Relaxed structures: amorphous Si43La35Ta22 oxide

A learned potential made each cell by melting and quenching, and set its density. DFT then relaxed only the atoms.

A cell of the glass (La10O54Si12Ta6), relaxed in r2SCAN:
82
Lattice="10.6483 0 0 0 10.6483 0 0 0 10.6483" pbc="T T T"
O 2.655 6.921 0.026
La 1.265 4.842 0.052
Ta 0.652 10.169 0.199
O 4.069 1.141 0.269
Si 6.058 3.315 0.264
O 7.106 2.445 1.1
O 2.257 9.367 1.141
O 4.817 3.72 1.247
O 6.71 8.101 1.256
La 5.056 9.93 1.28
O 10.277 4.548 1.773
Ta 2.507 7.597 1.81
O 0.676 6.829 1.898
O 8.701 6.796 1.904
O 10.48 9.702 1.993
O 2.247 3.441 2.071
Si 3.678 4.121 2.302
O 3.348 5.727 2.333
Si 10.023 5.999 2.456
Si 7.227 1.848 2.619
Si 7.456 7.663 2.625
O 4.172 8.171 2.565
O 8.709 1.125 2.663
O 6.2 0.604 2.861
O 8.052 8.994 3.407
Ta 9.563 10.312 3.476
O 7.115 3.049 3.663
O 6.638 6.732 3.65
O 4.292 3.903 3.834
La 0.613 3.63 3.861
O 0.384 0.92 3.989
O 9.815 5.689 4.018
O 2.08 7.796 3.953
La 4.173 6.576 4.477
O 10.452 9.019 4.837
O 2.282 2.19 5.023
La 7.69 4.774 5.004
O 4.61 1.022 5.075
Si 1.384 8.649 5.12
Si 1.432 0.853 5.235
La 6.299 10.13 5.211
O 2.064 5.147 5.278
O 2.192 10.086 5.268
O 8.581 0.386 5.35
Ta 4.26 2.75 5.389
O 9.468 3.014 5.356
O 5.834 5.906 6.197
O 5.793 3.288 6.313
O 4.743 8.242 6.347
O 7.345 8.154 6.455
O 0.504 1.024 6.602
Ta 9.375 1.631 6.639
O 1.344 7.992 6.601
Si 2.189 4.828 6.848
O 3.265 3.564 6.927
Si 6.008 7.37 6.935
O 9.017 5.74 7.046
La 9.587 8.157 7.083
O 6.012 0.369 7.323
O 0.765 4.514 7.582
O 3.015 5.902 7.766
O 9.193 3.154 7.929
O 8.743 0.388 8.03
Si 9.81 4.674 7.994
La 5.057 4.551 8.23
O 3.445 1.185 8.487
O 5.902 6.955 8.506
La 2.983 8.16 8.497
Ta 5.265 0.59 8.941
O 8.505 8.705 9.151
O 0.848 9.046 9.422
Si 8.355 10.314 9.443
O 5.705 2.527 9.501
O 9.83 5.349 9.482
O 4.596 9.525 9.469
O 2.81 3.393 9.823
Si 2.935 1.793 9.94
O 6.894 0.064 10.025
La 7.686 6.72 10.179
O 6.539 4.732 10.284
O 1.482 1.148 10.399
O 9.517 0.084 10.489

A cell of the glass (La10O54Si12Ta6), relaxed in r2SCAN:
82
Lattice="10.6483 0 0 0 10.6483 0 0 0 10.6483" pbc="T T T"
Si 10.11 1.506 0.092
O 9.447 4.752 0.14
O 0.656 9.017 0.163
Si 3.772 7.191 0.452
Ta 9.534 8.938 0.696
O 0.864 1.361 0.77
O 8.914 2.233 0.918
La 5.14 2.769 0.889
O 7.218 8.844 0.947
O 5.245 0.134 1.102
O 5.198 6.742 1.123
O 7.153 4.191 1.227
Si 8.713 3.812 1.267
La 2.557 10.609 1.367
La 0.531 5.815 1.638
O 9.461 7.283 1.59
O 2.8 6.882 1.748
O 9.338 10.17 2.119
O 4.178 4.598 2.291
Ta 6.183 9.633 2.294
O 3.409 1.977 2.493
O 9.627 4.146 2.59
O 4.694 8.653 2.827
O 6.72 0.711 3.083
Ta 4.353 6.517 3.105
O 1.443 9.599 3.25
O 1.609 3.887 3.612
Ta 3.537 3.375 3.789
O 6.199 6.682 3.784
O 7.169 9.103 4.04
O 5.365 2.662 4.123
O 2.85 7.403 4.285
La 9.5 10.32 4.272
Si 6.05 1.259 4.443
O 10.309 1.79 4.358
Ta 10.435 3.607 4.428
O 0.247 5.861 4.364
O 4.076 5.273 4.542
O 8.822 7.372 4.545
Si 1.956 8.749 4.493
Si 7.212 7.6 4.652
O 5.067 0.14 5.11
O 8.545 3.938 5.083
Si 10.175 6.949 5.294
O 0.516 8.31 5.282
O 7.336 1.517 5.433
O 2.687 9.713 5.583
O 3.178 3.142 5.679
La 2.254 5.455 5.939
Si 7.699 2.992 6.05
O 0.383 3.89 6.185
O 6.987 7.474 6.249
Si 4.155 9.991 6.205
O 6.368 3.658 6.681
O 4.741 8.544 6.687
O 10.1 6.576 6.862
O 9.664 10.322 7.167
O 8.677 2.593 7.308
Si 5.77 7.441 7.328
O 5.205 5.898 7.38
O 4.023 0.237 7.531
O 2.206 7.082 7.8
La 3.493 2.512 8.035
Si 6.115 4.634 7.978
Ta 8.878 0.902 8.283
O 2.094 4.506 8.287
La 9.935 4.526 8.334
La 0.232 8.378 8.366
O 7.119 0.574 8.531
O 7.522 5.162 8.581
O 6.135 7.869 8.831
O 5.247 3.784 9.047
Si 2.182 5.972 8.984
O 10.176 2.227 9.244
La 5.268 10.048 9.467
O 9.011 8.076 9.649
O 0.779 6.203 9.769
O 3.449 6.066 9.973
O 9.39 0.135 10.092
O 3.825 1.499 10.056
La 7.369 6.5 10.629
O 3.625 8.697 10.572

A cell of the glass (La10O54Si12Ta6), relaxed in r2SCAN:
82
Lattice="10.6483 0 0 0 10.6483 0 0 0 10.6483" pbc="T T T"
O 9.775 6.201 0.088
O 1.115 10.236 0.203
Si 7.298 2.204 0.288
O 1.663 5.327 0.317
Si 2.912 6.484 0.368
Ta 10.321 0.922 0.747
O 2.282 7.857 0.86
O 8.652 1.77 1.046
Si 6.932 7.444 1.309
La 10.367 8.196 1.317
O 0.737 2.305 1.372
O 6.43 3.076 1.388
O 3.991 5.976 1.446
O 5.735 8.565 1.407
O 3.484 3.129 1.645
Ta 5.289 4.561 1.765
O 6.582 5.938 1.903
O 8.158 8.138 2.093
Ta 1.726 4.099 2.336
O 10.138 10.559 2.336
La 3.685 9.243 2.352
O 5.196 0.787 2.787
O 10.542 4.506 2.808
O 2.276 5.576 3.225
La 7.337 10.246 3.33
Ta 3.943 2.006 3.418
O 0.22 7.154 3.404
O 2.715 0.518 3.545
O 4.927 3.928 3.531
O 2.039 2.994 3.815
Si 10.272 5.722 3.899
La 0.374 1.33 4.239
O 8.708 5.806 4.208
O 2.51 8.509 4.26
O 5.188 8.79 4.275
O 8.414 1.463 4.372
Ta 1.906 6.869 4.957
O 7.93 8.686 5.028
O 0.506 5.486 5.244
O 4.261 2.003 5.274
O 7.477 3.888 5.38
O 6.419 6.25 5.396
Si 7.881 5.492 5.546
Si 8.316 2.48 5.631
O 3.386 6.078 5.685
Ta 6.285 8.222 5.657
O 6.273 10.46 5.801
La 4.848 4.337 5.972
La 3.459 10.423 5.984
O 9.868 2.675 6.059
O 1.538 0.919 6.167
O 1.286 7.869 6.546
O 7.405 1.931 6.866
O 8.491 5.799 6.974
Si 6.69 0.525 7.184
O 5.642 8.464 7.412
La 0.837 2.575 7.802
O 5.314 0.658 8.045
O 5.659 5.346 8.041
Si 0.935 8.295 8.043
O 10.215 9.184 8.147
O 7.834 10.358 8.143
O 3.523 3.896 8.28
O 2.174 9.279 8.535
Si 9.288 10.271 8.949
O 0.01 4.434 8.984
Si 4.413 5.065 9.013
O 2.341 1.202 9.124
La 7.926 5.309 9.125
O 0.878 7.021 9.05
O 10.068 1.057 9.208
O 3.62 6.415 9.538
La 5.931 9.28 9.636
O 7.528 3.12 9.655
Si 2.323 10.355 9.772
La 4.423 2.03 9.902
Si 0.381 5.688 9.88
O 7.1 7.268 10.34
O 5.005 4.367 10.378
O 9.058 9.82 10.484
O 3.77 10.223 10.501
O 6.398 0.886 10.615

A cell of the glass (La10O54Si12Ta6), relaxed in r2SCAN:
82
Lattice="10.6483 0 0 0 10.6483 0 0 0 10.6483" pbc="T T T"
O 1.609 10.039 0.112
O 2.519 5.551 0.187
O 0.101 7.095 0.163
O 0.195 4.196 0.383
O 6.784 0.474 0.465
O 2.671 3.07 0.465
O 0.395 1.465 0.672
Si 5.215 0.686 0.875
Ta 9.664 2.685 1.318
Ta 9.636 5.841 1.259
Si 1.035 0.143 1.412
O 8.632 4.281 1.704
La 6.603 8.262 1.729
O 4.887 10.04 1.815
O 5.133 1.975 1.924
La 3.804 4.32 2.091
O 8.743 1.379 2.241
O 8.687 7.145 2.171
O 2.664 8.392 2.252
O 2.308 0.626 2.381
O 0.107 10.093 2.526
O 5.078 6.456 2.673
O 0.217 5.543 2.761
O 0.07 2.917 3.017
O 7.797 9.696 3.054
Ta 3.365 9.797 3.166
Si 8.137 0.542 3.496
Si 5.368 1.856 3.584
Si 0.641 4.289 3.724
O 2.245 4.028 3.801
O 6.876 1.46 3.93
La 9.951 8.331 3.913
O 4.959 3.36 4.006
Si 4.752 6.974 4.169
O 4.73 8.61 4.216
O 4.381 0.774 4.267
O 9.182 0.466 4.743
La 0.825 1.036 4.65
O 3.348 6.348 4.699
O 2.359 9.94 4.753
O 0.71 6.924 4.989
O 0.004 4.233 5.222
O 5.814 6.435 5.269
O 8.128 8.156 5.421
Si 2.075 6.64 5.711
La 3.802 3.755 5.991
O 0.118 9.584 6.291
O 1.693 2.488 6.447
O 8.166 5.368 6.486
Ta 7.219 6.899 6.495
La 4.315 9.941 6.46
O 2.103 5.304 6.643
O 2.445 7.987 6.566
O 6.355 0.631 6.718
La 8.406 10.069 6.946
O 5.981 3.391 6.992
Ta 0.511 3.877 7.057
Si 1.314 9.017 7.216
O 6.157 8.572 7.417
O 4.158 1.662 7.525
Si 5.768 1.885 7.535
O 9.685 2.905 7.538
O 2.272 10.212 7.72
O 8.616 7.774 7.971
O 10.398 5.487 8.06
O 6.278 6.24 8.224
La 7.848 4.176 8.431
O 0.736 8.18 8.509
Si 5.709 7.702 8.795
O 1.612 3.711 8.853
O 4.122 7.877 8.914
O 6.581 1.967 8.966
Ta 9.903 6.96 9.008
O 8.517 0.056 9.119
La 2.354 1.322 9.304
Si 7.66 1.118 9.901
O 8.671 5.876 10.122
O 6.418 8.084 10.18
O 4.291 0.776 10.26
O 8.539 2.417 10.376
Si 1.735 4.198 10.414
La 2.464 7.901 10.504

A cell of the glass (La10O54Si12Ta6), relaxed in r2SCAN:
82
Lattice="10.6483 0 0 0 10.6483 0 0 0 10.6483" pbc="T T T"
Si 7.186 0.641 0.103
O 10.57 8.833 0.413
O 5.63 0.349 0.493
O 2.105 3.726 0.506
La 8.121 4.203 0.52
Ta 8.713 8.076 0.542
O 8.19 10.072 0.519
Si 3.508 2.853 0.603
O 9.37 6.265 0.735
O 0.078 1.277 0.78
O 2.645 9.343 0.878
O 7.658 1.88 1.092
O 3.644 6.241 1.272
La 0.738 5.487 1.621
O 7.226 7.696 1.671
O 4.129 2.834 2.06
La 9.402 0.438 2.572
O 9.304 4.187 2.579
O 9.349 8.603 2.828
O 6.553 4.189 2.939
La 3.161 9.002 3.04
O 1.214 7.391 3.064
La 5.791 1.478 3.15
La 4.345 5.054 3.317
O 0.96 9.917 3.297
O 7.069 9.998 3.276
O 1.834 4.623 3.532
Si 0.163 8.532 3.541
Ta 7.097 8.146 3.62
O 5.293 7.615 3.689
O 8.073 6.317 3.924
Ta 8.082 4.476 4.041
O 7.737 2.185 4.193
O 4.492 0.024 4.561
O 4.15 2.994 4.934
O 9.787 0.742 4.967
Si 1.728 5.037 5.082
O 10.527 8.44 5.162
O 9.456 3.464 5.337
O 3.111 5.886 5.333
Si 8.814 1.929 5.391
O 0.367 5.844 5.55
O 7.428 8.324 5.6
O 1.919 1.071 5.826
O 7.144 4.633 5.892
O 1.617 3.799 6.132
Si 4.922 10.61 6.138
O 6.491 0.428 6.304
Ta 3.053 2.415 6.294
Si 0.17 7.285 6.279
O 4.327 9.237 6.763
O 8.424 1.78 6.985
O 1.494 7.799 7.025
La 0.504 10.363 7.01
O 4.232 1.071 7.181
La 3.833 7.141 7.214
O 9.499 7.184 7.209
Si 6.775 5.025 7.408
O 6.475 6.646 7.524
Ta 7.755 8.169 7.486
O 8.835 9.96 7.48
Si 7.526 0.361 7.649
La 9.96 3.834 7.61
O 5.28 4.432 7.776
O 3.031 3.198 8.163
O 6.596 9.547 8.184
O 0.478 1.825 8.438
O 7.872 4.551 8.513
Si 4.126 4.123 8.856
O 7.333 1.084 9.16
O 3.44 5.557 9.247
O 1.694 9.712 9.162
O 8.162 7.803 9.463
La 4.166 10.262 9.459
O 4.203 7.895 9.635
O 10.324 3.76 10.138
Ta 0.928 2.27 10.217
O 4.673 3.483 10.247
Si 3.367 6.757 10.42
O 1.765 7.193 10.374
O 2.862 1.526 10.532
Si 1.435 8.85 10.514

A cell of the glass (La9O55Si12Ta7), relaxed in r2SCAN:
83
Lattice="10.6566 0 0 0 10.6566 0 0 0 10.6566" pbc="T T T"
O 8.479 1.581 0
O 4.493 8.223 0.002
La 1.622 3.957 0.14
O 9.63 7.461 0.21
O 7.052 7.857 0.284
Si 4.427 9.858 0.278
La 1.451 7.614 0.573
O 2.946 9.968 0.861
O 8.988 3.877 1.025
Ta 9.897 0.732 1.107
O 5.68 10.393 1.115
O 0.569 2.065 1.231
O 2.961 5.938 1.192
O 8.432 9.887 1.401
O 0.611 10.044 1.423
O 5.024 4.317 1.508
O 0.312 5.503 1.585
Ta 8.311 7.983 1.924
Si 9.542 4.995 2.079
Si 3.654 4.917 2.264
O 8.356 6.079 2.284
Si 2 10.164 2.296
O 2.533 3.781 2.587
O 2.746 0.956 2.659
O 9.339 1.212 2.823
O 2.228 8.581 2.79
La 6.921 0.362 3.145
O 6.94 8.357 3.123
O 9.873 8.239 3.155
O 5.134 2.146 3.45
La 0.777 2.311 3.648
O 4.312 5.649 3.574
O 9.77 4.375 3.657
Si 3.926 1.157 3.795
O 1.058 10.375 3.897
La 4.363 7.987 4.024
O 4.585 10.352 4.036
Ta 0.673 8.584 4.424
La 5.9 4.139 4.711
O 2.962 1.76 5.009
Si 9.509 5.172 5.126
O 2.189 7.684 5.136
O 7.118 2.15 5.245
O 7.721 10.199 5.248
O 7.937 5.482 5.345
O 10.282 6.613 5.254
O 9.733 1.578 5.94
O 5.737 7.555 5.988
La 8.195 7.952 6.101
O 4.319 3.675 6.225
O 0.029 9.047 6.155
O 10.17 4.225 6.285
Ta 7.92 1.012 6.436
Si 3.244 2.53 6.463
O 1.752 3.042 6.9
O 4.427 9.492 7.121
La 1.443 6.788 7.24
Si 4.905 7.93 7.34
Ta 10.546 2.612 7.407
O 3.727 1.369 7.482
O 6.317 0.642 7.665
O 3.669 6.991 7.653
O 8.624 10.013 7.655
Si 4.756 0.225 7.887
O 0.572 0.831 7.909
O 8.495 2.415 8.022
O 9.512 7.534 8.178
Ta 10.538 9.778 8.222
O 6.051 7.962 8.57
O 1.296 8.661 8.742
O 10.469 3.245 9.216
O 8.666 5.296 9.4
O 0.612 6.009 9.443
Si 9.699 6.566 9.495
O 4.668 10.585 9.485
La 7.44 10.209 9.803
Ta 8.428 3.415 9.854
O 3.767 3.728 9.936
O 9.89 10.224 9.92
O 5.476 5.812 10.034
O 6.539 3.497 10.068
Si 5.767 7.358 10.103
Si 5.14 4.282 10.523
